Relaxed surfaces of NaBeAs (P63/mmc)

Miller indices refer to the conventional cell with roughly a = 3.8 Å, c = 8.9 Å. A slab's termination, or an adsorbate's site, needn't be the most stable one. Unless it was free, the lattice is the bulk crystal's, which may come from another functional.

A (0001) slab (12 As, 12 Be and 12 Na atoms), relaxed in r2SCAN+rVV10 with the first 14 atoms held:
36
Lattice="3.8095 0 0 0 6.5983 0 0 0 41.0566" pbc="T T F"
Na 0 0 16.156
Na 1.905 3.299 16.156
As 1.905 1.1 18.342
Be 0 2.199 18.342
As 0 4.399 18.342
Be 1.905 5.499 18.342
Na 0 0 20.528
Na 1.905 3.299 20.528
Be 1.905 1.1 22.715
As 0 2.199 22.715
Be 0 4.399 22.715
As 1.905 5.499 22.715
Na 0 0 24.901
Na 1.905 3.299 24.901
Na 0 6.496 7.726
As 1.905 1.111 9.469
Be 0 2.238 9.464
Be 1.905 5.472 9.631
As 0 4.399 9.654
Na 0 0.015 11.757
Na 1.905 3.288 11.756
Be 0 4.402 13.948
Be 1.905 1.099 13.96
As 0 2.199 13.951
As 1.905 5.5 13.96
As 1.905 1.1 27.106
Be 0 2.2 27.096
As 0 4.397 27.097
Be 1.905 5.496 27.109
Na 0 0.012 29.301
Na 1.905 3.284 29.299
Be 0 4.426 31.426
As 1.905 5.499 31.403
Be 1.905 1.061 31.593
As 0 2.188 31.587
Na 1.905 3.402 33.331
